Relaxed structures from a DFT study of NbCl3 adsorbed on Si-terminated NbSi2(10-12)

They can include metastable forms and reference structures, such as a clean host or a free molecule. Learned potentials proposed many of the starting structures, and made any amorphous part.

A slab (Cl3Nb28Si60), relaxed in rev-vdW-DF2 with the first 45 atoms held:
91
Lattice="14.3393 0 0 -4.658 10.7008 0 0 0 25" pbc="T T F"
Si 10.837 1.617 6
Si 6.56 2.243 6.037
Si -0.275 5.184 6
Si 9.787 5.81 6.037
Si 2.952 8.751 6
Si -1.325 9.377 6.037
Si 13.782 0.504 6.487
Si 2.67 4.071 6.487
Si 5.897 7.638 6.487
Nb 8.364 0.541 6.881
Si 4.105 1.081 6.863
Nb 11.592 4.108 6.881
Si 7.332 4.648 6.863
Nb 0.479 7.674 6.881
Si 10.559 8.215 6.863
Nb 0.284 2.986 7.313
Nb 3.511 6.553 7.313
Nb 6.738 10.12 7.313
Nb 1.702 0.082 7.744
Nb 4.929 3.648 7.744
Nb 8.156 7.215 7.744
Si 9.119 3.031 7.763
Si -1.993 6.598 7.763
Si 1.234 10.165 7.763
Si 12.238 1.901 8.138
Si 1.126 5.468 8.138
Si 4.353 9.035 8.138
Si 6.803 2.023 8.588
Si 2.526 2.649 8.626
Si 10.03 5.59 8.588
Si 5.753 6.216 8.626
Si -1.082 9.157 8.588
Si 8.981 9.783 8.626
Si 9.748 0.911 9.076
Si -1.364 4.478 9.076
Si 1.863 8.045 9.076
Nb 4.331 0.947 9.47
Si 0.071 1.487 9.451
Nb 7.558 4.514 9.47
Si 3.298 5.054 9.451
Nb 10.785 8.081 9.47
Si 6.525 8.621 9.451
Nb 10.589 3.393 9.901
Nb -0.523 6.96 9.901
Nb 2.704 10.526 9.901
Nb 12.005 0.483 10.325
Si 5.065 3.417 10.316
Nb 0.884 4.064 10.318
Si 8.323 7.009 10.319
Si -2.807 10.553 10.31
Nb 4.135 7.665 10.44
Si 8.216 2.296 10.742
Si 11.451 5.874 10.738
Si 0.294 9.439 10.698
Si 12.838 3.055 11.145
Si 6.059 5.984 11.104
Si 2.725 2.426 11.233
Si 1.74 6.654 11.217
Si 9.197 9.566 11.235
Si 4.988 10.273 11.182
Si 5.73 1.331 11.724
Si 8.981 4.89 11.666
Si -2.184 8.476 11.689
Nb 0.318 1.363 12.013
Nb 6.81 8.51 12.018
Si 10.435 1.879 12.089
Nb 3.51 4.916 12.054
Si 2.401 9.038 12.11
Si -0.663 5.49 12.229
Nb 3.348 0.208 12.392
Nb 6.543 3.805 12.412
Nb 9.808 7.347 12.409
Si 1.109 3.826 12.946
Nb 11.209 4.451 12.946
Nb 0.048 8.029 12.883
Si 12.251 0.274 13.037
Nb 8 0.877 12.956
Si 4.176 2.612 13.208
Si 5.018 6.715 13.188
Si 4.512 9.032 13.182
Si -3.712 9.774 13.214
Si 7.466 6.221 13.274
Si 13.036 2.632 13.524
Si 8.727 3.356 13.596
Si 1.637 6.155 13.609
Si -2.226 6.938 13.601
Si 0.972 10.429 13.597
Nb 10.703 2.088 14.687
Cl 8.888 0.512 15.34
Cl 11.104 4.407 15.54
Cl 11.861 1.33 16.608

A slab (Cl3Nb28Si60), relaxed in rev-vdW-DF2 with the first 45 atoms held:
91
Lattice="14.3393 0 0 -4.658 10.7008 0 0 0 25" pbc="T T F"
Si 10.837 1.617 6
Si 6.56 2.243 6.037
Si -0.275 5.184 6
Si 9.787 5.81 6.037
Si 2.952 8.751 6
Si -1.325 9.377 6.037
Si 13.782 0.504 6.487
Si 2.67 4.071 6.487
Si 5.897 7.638 6.487
Nb 8.364 0.541 6.881
Si 4.105 1.081 6.863
Nb 11.592 4.108 6.881
Si 7.332 4.648 6.863
Nb 0.479 7.674 6.881
Si 10.559 8.215 6.863
Nb 0.284 2.986 7.313
Nb 3.511 6.553 7.313
Nb 6.738 10.12 7.313
Nb 1.702 0.082 7.744
Nb 4.929 3.648 7.744
Nb 8.156 7.215 7.744
Si 9.119 3.031 7.763
Si -1.993 6.598 7.763
Si 1.234 10.165 7.763
Si 12.238 1.901 8.138
Si 1.126 5.468 8.138
Si 4.353 9.035 8.138
Si 6.803 2.023 8.588
Si 2.526 2.649 8.626
Si 10.03 5.59 8.588
Si 5.753 6.216 8.626
Si -1.082 9.157 8.588
Si 8.981 9.783 8.626
Si 9.748 0.911 9.076
Si -1.364 4.478 9.076
Si 1.863 8.045 9.076
Nb 4.331 0.947 9.47
Si 0.071 1.487 9.451
Nb 7.558 4.514 9.47
Si 3.298 5.054 9.451
Nb 10.785 8.081 9.47
Si 6.525 8.621 9.451
Nb 10.589 3.393 9.901
Nb -0.523 6.96 9.901
Nb 2.704 10.526 9.901
Nb 12.001 0.484 10.325
Si 5.089 3.43 10.324
Nb 0.893 4.069 10.305
Si 8.301 6.988 10.301
Nb 4.103 7.63 10.306
Si -2.775 10.579 10.356
Si 8.228 2.301 10.699
Si 11.463 5.86 10.705
Si 0.336 9.424 10.74
Si 9.242 9.56 11.078
Si 12.849 3.04 11.183
Si 1.707 6.644 11.164
Si 4.955 10.171 11.161
Si 2.666 2.427 11.26
Si 5.953 6.022 11.266
Si 5.767 1.306 11.65
Si 8.936 4.893 11.695
Si -2.161 8.515 11.695
Nb 3.53 4.982 12.031
Nb 0.276 1.337 12.056
Nb 6.83 8.521 12.072
Si 10.399 1.909 12.151
Si -0.652 5.485 12.209
Si 2.573 9.018 12.225
Nb 3.42 0.247 12.435
Nb 6.612 3.785 12.386
Nb 9.797 7.315 12.377
Nb 11.186 4.395 12.816
Nb 7.986 0.888 12.858
Si 1.091 3.794 12.943
Si 4.437 7.416 12.939
Si 12.175 0.304 13.001
Si 4.303 2.724 13.046
Nb 0.062 8.056 13.014
Si 7.447 6.174 13.222
Si 9.429 9.64 13.423
Si 12.79 2.6 13.608
Si 8.929 3.295 13.612
Si 1.749 6.166 13.551
Si 5.064 9.858 13.582
Si 1.106 10.487 13.588
Si -2.335 6.612 13.68
Nb -2.572 9.011 14.314
Cl 2.695 0.672 14.86
Cl -0.339 8.497 15.498
Cl -3.672 8.782 16.415

A slab (Cl3Nb28Si60), relaxed in rev-vdW-DF2 with the first 45 atoms held:
91
Lattice="14.3393 0 0 -4.658 10.7008 0 0 0 25" pbc="T T F"
Si 10.837 1.617 6
Si 6.56 2.243 6.037
Si -0.275 5.184 6
Si 9.787 5.81 6.037
Si 2.952 8.751 6
Si -1.325 9.377 6.037
Si 13.782 0.504 6.487
Si 2.67 4.071 6.487
Si 5.897 7.638 6.487
Nb 8.364 0.541 6.881
Si 4.105 1.081 6.863
Nb 11.592 4.108 6.881
Si 7.332 4.648 6.863
Nb 0.479 7.674 6.881
Si 10.559 8.215 6.863
Nb 0.284 2.986 7.313
Nb 3.511 6.553 7.313
Nb 6.738 10.12 7.313
Nb 1.702 0.082 7.744
Nb 4.929 3.648 7.744
Nb 8.156 7.215 7.744
Si 9.119 3.031 7.763
Si -1.993 6.598 7.763
Si 1.234 10.165 7.763
Si 12.238 1.901 8.138
Si 1.126 5.468 8.138
Si 4.353 9.035 8.138
Si 6.803 2.023 8.588
Si 2.526 2.649 8.626
Si 10.03 5.59 8.588
Si 5.753 6.216 8.626
Si -1.082 9.157 8.588
Si 8.981 9.783 8.626
Si 9.748 0.911 9.076
Si -1.364 4.478 9.076
Si 1.863 8.045 9.076
Nb 4.331 0.947 9.47
Si 0.071 1.487 9.451
Nb 7.558 4.514 9.47
Si 3.298 5.054 9.451
Nb 10.785 8.081 9.47
Si 6.525 8.621 9.451
Nb 10.589 3.393 9.901
Nb -0.523 6.96 9.901
Nb 2.704 10.526 9.901
Nb 12.007 0.484 10.32
Si 5.066 3.416 10.316
Nb 0.884 4.06 10.322
Si 8.324 7.011 10.319
Si -2.805 10.553 10.31
Nb 4.135 7.667 10.443
Si 11.446 5.878 10.737
Si 0.295 9.44 10.698
Si 8.211 2.296 10.75
Si 6.062 5.988 11.1
Si 2.726 2.426 11.228
Si 12.841 3.058 11.154
Si 1.738 6.651 11.215
Si 9.196 9.567 11.241
Si 4.985 10.271 11.183
Si 5.728 1.331 11.731
Si 8.982 4.888 11.674
Si -2.185 8.474 11.694
Nb 0.32 1.364 12.014
Nb 6.808 8.51 12.017
Si 10.414 1.862 12.057
Nb 3.511 4.916 12.059
Si 2.401 9.039 12.112
Si -0.664 5.489 12.226
Nb 3.348 0.209 12.392
Nb 6.536 3.814 12.419
Nb 9.807 7.346 12.411
Nb 11.23 4.42 12.919
Nb 0.049 8.031 12.882
Si 12.235 0.335 13.004
Nb 7.998 0.866 12.961
Si 1.093 3.838 12.957
Si 4.163 2.611 13.21
Si 5.018 6.716 13.183
Si 4.512 9.035 13.19
Si -3.713 9.771 13.216
Si 7.464 6.229 13.268
Si 13.122 2.622 13.646
Si 8.705 3.341 13.589
Si 1.649 6.174 13.608
Si -2.216 6.917 13.595
Si 0.975 10.43 13.61
Nb 10.703 2.115 14.566
Cl 9.03 0.495 15.383
Cl 10.945 4.441 15.504
Cl 12.994 1.954 15.894

A slab (Cl3Nb28Si60), relaxed in rev-vdW-DF2 with the first 45 atoms held:
91
Lattice="14.3393 0 0 -4.658 10.7008 0 0 0 25" pbc="T T F"
Si 10.837 1.617 6
Si 6.56 2.243 6.037
Si -0.275 5.184 6
Si 9.787 5.81 6.037
Si 2.952 8.751 6
Si -1.325 9.377 6.037
Si 13.782 0.504 6.487
Si 2.67 4.071 6.487
Si 5.897 7.638 6.487
Nb 8.364 0.541 6.881
Si 4.105 1.081 6.863
Nb 11.592 4.108 6.881
Si 7.332 4.648 6.863
Nb 0.479 7.674 6.881
Si 10.559 8.215 6.863
Nb 0.284 2.986 7.313
Nb 3.511 6.553 7.313
Nb 6.738 10.12 7.313
Nb 1.702 0.082 7.744
Nb 4.929 3.648 7.744
Nb 8.156 7.215 7.744
Si 9.119 3.031 7.763
Si -1.993 6.598 7.763
Si 1.234 10.165 7.763
Si 12.238 1.901 8.138
Si 1.126 5.468 8.138
Si 4.353 9.035 8.138
Si 6.803 2.023 8.588
Si 2.526 2.649 8.626
Si 10.03 5.59 8.588
Si 5.753 6.216 8.626
Si -1.082 9.157 8.588
Si 8.981 9.783 8.626
Si 9.748 0.911 9.076
Si -1.364 4.478 9.076
Si 1.863 8.045 9.076
Nb 4.331 0.947 9.47
Si 0.071 1.487 9.451
Nb 7.558 4.514 9.47
Si 3.298 5.054 9.451
Nb 10.785 8.081 9.47
Si 6.525 8.621 9.451
Nb 10.589 3.393 9.901
Nb -0.523 6.96 9.901
Nb 2.704 10.526 9.901
Nb 12.004 0.509 10.328
Si 5.088 3.423 10.312
Nb 0.889 4.053 10.322
Si 8.298 6.984 10.306
Nb 4.113 7.627 10.319
Si -2.796 10.573 10.315
Si 8.222 2.306 10.71
Si 0.342 9.438 10.743
Si 11.437 5.859 10.761
Si 2.738 2.432 11.23
Si 12.836 3.087 11.189
Si 1.726 6.635 11.17
Si 9.185 9.58 11.22
Si 4.953 10.201 11.181
Si 5.959 5.997 11.251
Si 5.716 1.337 11.69
Si 8.977 4.893 11.722
Si -2.127 8.484 11.661
Nb 0.334 1.397 12.028
Nb 3.547 4.936 12.017
Nb 6.759 8.508 12.044
Si -0.69 5.444 12.073
Si 10.473 1.894 12.218
Si 2.564 9.051 12.231
Nb 3.361 0.222 12.407
Nb 6.603 3.773 12.393
Nb 9.78 7.375 12.388
Nb 7.966 0.892 12.875
Si 4.354 7.41 12.947
Si 12.321 0.138 12.967
Si 1.128 3.874 13.01
Nb 11.27 4.454 13.022
Nb 0.1 8.005 12.955
Si 4.18 2.652 13.198
Si 7.444 6.191 13.205
Si -3.694 9.794 13.192
Si 12.815 2.449 13.549
Si 8.894 3.27 13.576
Si 1.93 6.199 13.566
Si -2.395 6.982 13.57
Si 4.951 9.782 13.589
Si 1.027 10.499 13.601
Nb -0.507 5.609 14.668
Cl 11.596 4.796 15.603
Cl -0.053 7.888 15.589
Cl 0.485 4.452 16.474
